Relaxed surfaces of CuSn2As3 (Cc)

Miller indices refer to the conventional cell with roughly a = 7.3 Å, b = 12.7 Å, c = 7.3 Å, beta = 109.9°. A slab's termination, or an adsorbate's site, needn't be the most stable one. Unless it was free, the lattice is the bulk crystal's, which may come from another functional.

A (010) slab (12 As, 4 Cu and 8 Sn atoms), relaxed in RPBE:
24
Lattice="7.3855 0 0 -2.4936 6.9633 0 0 0 25.3123" pbc="T T F"
As -0.02 2.655 7.147
As 2.309 5.918 7.123
Sn 7.116 0.09 7.73
Cu 2.042 3.648 7.828
As 3.605 2.573 9.31
Sn 1.265 6.829 9.395
Sn -1.152 3.278 9.485
As -1.298 5.999 9.685
Sn 2.377 3.314 11.608
As 2.651 6.029 11.597
Cu -2.454 6.935 11.616
As -0.121 2.371 11.801
As -1.368 5.853 13.511
As 3.898 2.547 13.715
Cu -1.207 3.453 13.696
Sn 1.13 6.795 13.704
As -0.051 2.518 15.627
Sn -2.399 6.76 15.827
Sn 2.512 3.348 15.917
As 2.358 6.055 16.003
Cu 3.289 0.166 17.484
Sn 5.869 3.572 17.582
As 3.556 2.436 18.189
As -1.267 6.136 18.165

A (010) slab with C added as an adsorbate (12 As, 1 C, 4 Cu and 8 Sn atoms), relaxed in RPBE with the first 16 atoms held:
25
Lattice="7.3855 0 0 -2.4936 6.9633 0 0 0 25.3123" pbc="T T F"
As -0.02 2.655 5.897
As 2.309 5.918 5.873
Sn 7.116 0.09 6.48
Cu 2.042 3.648 6.578
As 3.605 2.573 8.06
Sn 1.265 6.829 8.145
Sn -1.152 3.278 8.235
As -1.298 5.999 8.435
As 2.651 6.029 10.347
Sn 2.377 3.314 10.358
Cu -2.454 6.935 10.366
As -0.121 2.371 10.551
As -1.368 5.853 12.261
Cu -1.207 3.453 12.446
As 3.898 2.547 12.465
Sn 1.13 6.795 12.454
As -0.284 2.728 14.559
Sn 2.35 3.178 14.61
Sn -2.32 6.958 14.574
As 2.485 5.918 14.669
Cu 0.853 6.74 16.126
C -1.199 6.256 16.334
As 3.323 2.162 16.911
Sn -0.75 4.196 17.048
As 1.785 0.454 17.816

A (010) slab with C added as an adsorbate (12 As, 1 C, 4 Cu and 8 Sn atoms), relaxed in RPBE with the first 16 atoms held:
25
Lattice="7.3855 0 0 -2.4936 6.9633 0 0 0 25.3123" pbc="T T F"
As -0.02 2.655 5.897
As 2.309 5.918 5.873
Sn 7.116 0.09 6.48
Cu 2.042 3.648 6.578
As 3.605 2.573 8.06
Sn 1.265 6.829 8.145
Sn -1.152 3.278 8.235
As -1.298 5.999 8.435
As 2.651 6.029 10.347
Sn 2.377 3.314 10.358
Cu -2.454 6.935 10.366
As -0.121 2.371 10.551
As -1.368 5.853 12.261
Cu -1.207 3.453 12.446
As 3.898 2.547 12.465
Sn 1.13 6.795 12.454
As -0.151 2.547 14.458
Sn 2.448 3.315 14.61
Sn -2.333 6.796 14.625
As 2.413 6.007 14.703
C 3.87 2.854 16.174
Cu 0.706 6.501 16.289
Sn 6.002 3.389 16.786
As -1.468 6.116 17.065
As 4.006 1.584 17.466

A (010) slab with C added as an adsorbate (12 As, 1 C, 4 Cu and 8 Sn atoms), relaxed in RPBE with the first 16 atoms held:
25
Lattice="7.3855 0 0 -2.4936 6.9633 0 0 0 25.3123" pbc="T T F"
As -0.02 2.655 5.897
As 2.309 5.918 5.873
Sn 7.116 0.09 6.48
Cu 2.042 3.648 6.578
As 3.605 2.573 8.06
Sn 1.265 6.829 8.145
Sn -1.152 3.278 8.235
As -1.298 5.999 8.435
As 2.651 6.029 10.347
Sn 2.377 3.314 10.358
Cu -2.454 6.935 10.366
As -0.121 2.371 10.551
As -1.368 5.853 12.261
Cu -1.207 3.453 12.446
As 3.898 2.547 12.465
Sn 1.13 6.795 12.454
As -0.196 2.629 14.491
Sn -2.411 6.92 14.49
Sn 2.449 3.269 14.684
As 2.365 6.01 14.767
Cu 3.144 0.13 16.157
C -1.129 6.38 16.236
As 3.446 2.379 16.964
Sn 6.14 2.739 17.08
As -1.313 5.549 17.792

A (010) slab (12 As, 4 Cu and 8 Sn atoms), relaxed in RPBE with the first 16 atoms held:
24
Lattice="7.3855 0 0 -2.4936 6.9633 0 0 0 25.3123" pbc="T T F"
As -0.02 2.655 5.897
As 2.309 5.918 5.873
Sn 7.116 0.09 6.48
Cu 2.042 3.648 6.578
As 3.605 2.573 8.06
Sn 1.265 6.829 8.145
Sn -1.152 3.278 8.235
As -1.298 5.999 8.435
As 2.651 6.029 10.347
Sn 2.377 3.314 10.358
Cu -2.454 6.935 10.366
As -0.121 2.371 10.551
As -1.368 5.853 12.261
Cu -1.207 3.453 12.446
As 3.898 2.547 12.465
Sn 1.13 6.795 12.454
As -0.291 2.663 14.495
Sn 2.322 3.145 14.556
Sn -2.342 6.959 14.604
As 2.473 5.867 14.694
Cu 0.767 6.299 16.238
As 2.702 2.066 17.013
As 1.229 0.012 17.132
Sn 0.179 3.47 17.177

A (010) slab with H added as an adsorbate (12 As, 4 Cu, 1 H and 8 Sn atoms), relaxed in RPBE with the first 16 atoms held:
25
Lattice="7.3855 0 0 -2.4936 6.9633 0 0 0 25.3123" pbc="T T F"
As -0.02 2.655 5.897
As 2.309 5.918 5.873
Sn 7.116 0.09 6.48
Cu 2.042 3.648 6.578
As 3.605 2.573 8.06
Sn 1.265 6.829 8.145
Sn -1.152 3.278 8.235
As -1.298 5.999 8.435
As 2.651 6.029 10.347
Sn 2.377 3.314 10.358
Cu -2.454 6.935 10.366
As -0.121 2.371 10.551
As -1.368 5.853 12.261
Cu -1.207 3.453 12.446
As 3.898 2.547 12.465
Sn 1.13 6.795 12.454
As -0.168 2.596 14.479
Sn 2.416 3.349 14.582
Sn -2.366 6.823 14.595
As 2.369 6.052 14.741
Cu 0.706 6.934 16.253
As 3.852 2.279 16.594
Sn -1.015 3.433 17
As -1.392 6.137 16.96
H 3.031 2.925 17.723

A (010) slab with H added as an adsorbate (12 As, 4 Cu, 1 H and 8 Sn atoms), relaxed in RPBE with the first 16 atoms held:
25
Lattice="7.3855 0 0 -2.4936 6.9633 0 0 0 25.3123" pbc="T T F"
As -0.02 2.655 5.897
As 2.309 5.918 5.873
Sn 7.116 0.09 6.48
Cu 2.042 3.648 6.578
As 3.605 2.573 8.06
Sn 1.265 6.829 8.145
Sn -1.152 3.278 8.235
As -1.298 5.999 8.435
As 2.651 6.029 10.347
Sn 2.377 3.314 10.358
Cu -2.454 6.935 10.366
As -0.121 2.371 10.551
As -1.368 5.853 12.261
Cu -1.207 3.453 12.446
As 3.898 2.547 12.465
Sn 1.13 6.795 12.454
As -0.097 2.551 14.41
Sn -2.384 6.801 14.601
Sn 2.485 3.299 14.694
As 2.362 6.035 14.745
Cu 3.336 0.176 16.243
Sn 6.055 3.438 16.659
As 3.57 2.454 16.943
As -1.232 6.113 16.876
H -0.449 2.828 18.038

A (010) slab (12 As, 4 Cu and 8 Sn atoms), relaxed in RPBE with the first 16 atoms held:
24
Lattice="7.3855 0 0 -2.4936 6.9633 0 0 0 25.3123" pbc="T T F"
As -0.02 2.655 5.897
As 2.309 5.918 5.873
Sn 7.116 0.09 6.48
Cu 2.042 3.648 6.578
As 3.605 2.573 8.06
Sn 1.265 6.829 8.145
Sn -1.152 3.278 8.235
As -1.298 5.999 8.435
As 2.651 6.029 10.347
Sn 2.377 3.314 10.358
Cu -2.454 6.935 10.366
As -0.121 2.371 10.551
As -1.368 5.853 12.261
Cu -1.207 3.453 12.446
As 3.898 2.547 12.465
Sn 1.13 6.795 12.454
As -0.041 2.507 14.37
Sn -2.405 6.748 14.578
Sn 2.52 3.345 14.675
As 2.35 6.05 14.759
Cu 3.279 0.159 16.243
Sn 5.881 3.563 16.323
As 3.575 2.427 16.941
As -1.276 6.121 16.917
